Relaxed structures from a DFT study of an O vacancy near the interface of amorphous Al2O3 on amorphous InGa3Zn2O8

They can include metastable forms and reference structures, such as a clean host or a free molecule. Learned potentials proposed many of the starting structures, and made any amorphous part.

A reaction's end (Al52Ga30H2In10O157Zn20, charge +2), relaxed in HSE06:
271
Lattice="11 0 0 0 11 0 0 0 25.3497" pbc="T T T"
Ga 8.281 3.945 0.222
O 7.859 9.392 0.192
O 5.486 7.149 0.34
O 0.263 9.91 0.268
In 2.491 3.893 0.389
Zn 7.488 0.329 0.646
Zn 3.575 0.698 0.692
Ga 5.508 5.263 0.906
Ga 3.413 7.327 0.946
Ga 9.568 9.111 0.922
O 8.88 5.534 1.033
O 3.652 5.462 1.085
O 1.507 7.726 1.14
O 5.851 3.264 1.172
In 10.942 6.207 1.223
O 8.969 2.907 1.591
O 0.329 1.016 1.743
O 2.987 2.331 1.671
Zn 10.911 2.898 1.673
O 3.264 10.131 1.745
Zn 1.424 9.691 1.885
O 8.977 10.567 2.116
O 6.284 0.406 2.182
O 0.705 4.515 2.326
O 9.857 7.808 2.312
Ga 6.059 2.151 2.597
O 5.977 5.615 2.711
Zn 8.244 6.429 2.694
O 3.957 7.816 2.692
O 7.206 8.061 2.923
Ga 10.274 0.399 3.142
Zn 8.699 3.696 3.29
Ga 5.614 7.368 3.378
Ga 3.852 9.922 3.45
In 7.295 10.046 3.436
Ga 2.84 2.053 3.459
O 0.365 9.855 3.589
O 4.665 2.599 3.827
O 7.28 2.488 3.935
Zn 4.793 4.644 3.869
O 0.934 6.77 3.862
Ga 10.682 8.099 3.959
O 2.881 0.39 4.15
Ga 1.258 4.861 4.052
Zn 2.792 7.167 4.221
O 9.998 1.876 4.271
O 8.673 5.304 4.252
O 5.434 9.709 4.342
O 1.758 2.997 4.556
O 3.103 5.257 4.597
O 8.638 10.698 4.919
O 2.978 8.925 4.983
Zn 1.605 10.333 5.11
Ga 8.306 1.545 5.203
O 5.194 7.223 5.181
Ga 5.502 2.502 5.53
O 5.919 4.313 5.578
O 10.044 8.063 5.654
O 0.516 4.746 5.792
Zn 10.698 2.955 5.859
Ga 4.619 8.851 5.962
O 6.642 1.175 6.08
In 7.82 5.03 6.167
Zn 4.816 5.856 6.445
O 8.742 2.909 6.478
In 2.441 3.897 6.479
Zn 10.77 6.37 6.6
O 4.068 2.486 6.705
In 9.129 9.619 6.702
O 0.612 10.316 6.719
O 4.566 10.451 6.961
O 7.124 9.198 7.251
O 0.976 2.523 7.431
O 9.177 5.782 7.444
Ga 6.333 10.847 7.365
O 1.262 7.103 7.615
Zn 1.529 0.661 7.735
O 3.562 5.13 7.693
O 6.322 5.992 7.69
O 4.247 8.062 7.767
Ga 0.845 8.813 7.856
O 8.869 0.319 8.043
Ga 4.457 1.961 8.411
In 8.072 2.262 8.47
O 10.102 9.007 8.594
Ga 3.896 9.807 8.639
O 6.145 1.208 8.674
Zn 2.912 6.728 8.683
In 6.196 7.838 8.787
O 3.171 0.764 8.858
O 2.092 9.519 8.948
Ga 5.546 4.854 9.033
Ga 0.422 2.776 9.21
O 7.203 4.019 9.192
Zn 8.846 5.188 9.221
O 9.703 3.262 9.497
O 4.522 3.336 9.626
O 5.499 9.728 9.621
O 0.291 0.895 9.663
Ga 9.641 10.923 9.736
O 1.651 3.979 9.881
O 4.864 6.318 9.969
O 7.79 7.29 10.015
Ga 9.49 7.961 10.008
Zn 1.939 0.053 10.333
O 10.141 6.298 10.363
Zn 6.329 0.291 10.537
O 8.274 1.031 10.536
Ga 3.143 3.38 10.835
O 2.289 6.921 10.805
O 9.755 9.515 11.08
In 0.798 5.464 11.198
O 2.951 9.843 11.389
O 2.528 1.773 11.53
In 9.168 2.641 11.582
Zn 7.743 6.255 11.763
Ga 4.286 6.42 11.754
O 10.947 3.641 11.993
O 5.426 1.019 12.097
O 3.609 4.649 12.095
Ga 2.214 8.354 12.05
O 8.154 4.392 12.212
O 5.994 6.838 12.438
Zn 3.742 0.196 12.479
O 10.441 1.1 12.704
Ga 1.224 1.547 12.837
Ga 9.802 9.122 12.928
O 8.426 7.883 13.02
O 3.492 7.515 13.122
O 0.595 8.371 13.086
O 0.704 5.671 13.346
Ga 6.642 8.197 13.516
O 2.081 0.109 13.611
Ga 6.28 1.611 13.59
Al 0.081 4.088 13.703
O 8.119 1.936 13.768
Zn 4.267 4.144 13.801
O 6.231 9.95 13.796
O 6.066 3.45 13.864
Al 7.824 4.008 13.901
O 1.284 2.863 14.081
Al 0.755 7.081 14.345
Ga 9.699 1.032 14.405
O 9.563 3.988 14.605
O 9.618 10.124 14.554
O 7.495 5.554 14.833
Al 3.804 7.577 14.993
O 3.633 9.465 15.002
O 5.269 1.171 15.143
O 4.229 5.718 15.088
Al 5.189 10.357 15.117
O 5.803 7.608 15.174
Al 2.161 10.481 15.258
O 2.132 6.861 15.379
O 10.346 7.26 15.357
O 3.307 3.439 15.537
Al 5.893 5.766 15.692
Al 1.551 2.557 15.845
Al 8.777 6.47 15.762
O 10.556 1.86 15.873
Al 2.6 5.153 15.909
Al 10.026 8.964 15.998
O 0.775 9.594 16.017
O 2.341 1.004 16.091
O 0.882 4.278 16.131
O 8.334 8.21 16.14
H 8.132 0.141 16.223
Al 4.766 2.632 16.216
Al 9.9 3.534 16.382
O 5.825 4.075 16.535
H 7.467 10.922 16.522
Al 6.677 8.23 16.75
O 5.707 9.763 16.678
O 8.106 2.757 16.921
O 9.028 5.108 16.921
O 4.067 7.661 17.132
O 6.769 6.346 17.204
Al 7.374 4.357 17.351
O 2.923 10.183 17.535
O 4.373 1.897 17.744
O 2.718 5.27 17.665
Al 4.354 9.275 17.732
O 1.62 2.534 17.834
Al 1.22 9.571 17.773
Al 7.959 1.35 17.886
Al 2.736 1.004 17.952
O 10.281 9.089 18.074
O 10.345 3.408 18.203
Al 1.256 4.326 18.238
Al 2.935 6.905 18.251
O 1.494 7.923 18.314
O 6.577 0.557 18.473
O 9.466 0.795 18.495
Al 0.035 1.789 18.549
O 0.184 5.701 18.539
O 6.913 8.499 18.509
O 0.963 0.176 18.567
Al 9.547 5.011 18.944
Al 7.327 6.798 18.938
Al 10.828 7.382 18.967
O 7.614 4.644 19.076
O 9.066 6.816 19.069
Al 5.148 1.438 19.318
Al 9.594 10.222 19.348
O 4.703 9.373 19.453
Al 6.463 9.886 19.65
O 3.408 0.824 19.729
O 3.597 6.756 19.884
O 1.91 4.257 20.062
O 6.1 6.318 20.107
O 6.077 2.764 20.188
O 0.539 1.868 20.262
O 8.121 10.178 20.254
Al 1.102 0.136 20.464
Al 6.267 4.559 20.501
O 2.119 9.673 20.533
O 5.707 0.327 20.71
O 9.886 4.696 20.67
O 0.236 7.426 20.695
Al 3.012 5.418 20.845
Al 3.817 10.3 20.785
O 10.563 10.287 20.77
Al 5.064 7.527 20.951
Al 1.364 3.026 21.225
O 6.39 8.749 21.259
O 4.449 4.499 21.371
Al 1.765 8.144 21.516
Al 6.699 1.653 21.559
Al 0.15 5.782 21.563
O 3.707 8.466 21.83
O 8.356 2.363 21.932
O 1.929 6.279 21.948
Al 7.736 9.661 21.916
O 7.268 4.842 22.011
Al 8.945 4.209 22.099
O 2.72 2.44 22.25
O 1.093 0.377 22.262
O 0.516 4.004 22.394
O 3.945 10.963 22.546
Al 4.206 3.294 22.632
Al 10.712 10.2 22.592
O 9.187 9.076 22.731
O 7.162 0.156 22.8
O 9.858 5.966 22.813
O 5.189 6.704 22.757
O 5.675 2.344 22.858
O 0.876 8.82 23.023
Al 2.52 0.839 23.064
Al 6.611 5.837 23.321
Al 8.733 1.708 23.548
Al 9.336 7.468 23.527
Al 4.278 8.071 23.455
Al 5.455 10.947 23.503
O 10.06 0.563 23.893
O 9.316 3.604 23.903
O 7.621 7.172 23.913
O 5.523 9.233 24.019
Al 0.079 3.995 24.064
O 4.1 3.507 24.383
O 2.954 8.029 24.583
O 2.135 0.579 24.718
O 6.616 4.664 24.713
Al 5.746 2.622 24.761
Al 1.104 8.403 24.766
O 7.566 1.989 24.865
O 5.191 0.889 24.967
O 0.941 5.189 24.995
O 10.32 7.72 24.975
Al 6.664 8.254 24.979
O 0.583 2.636 25.077
Al 0.437 0.776 25.248
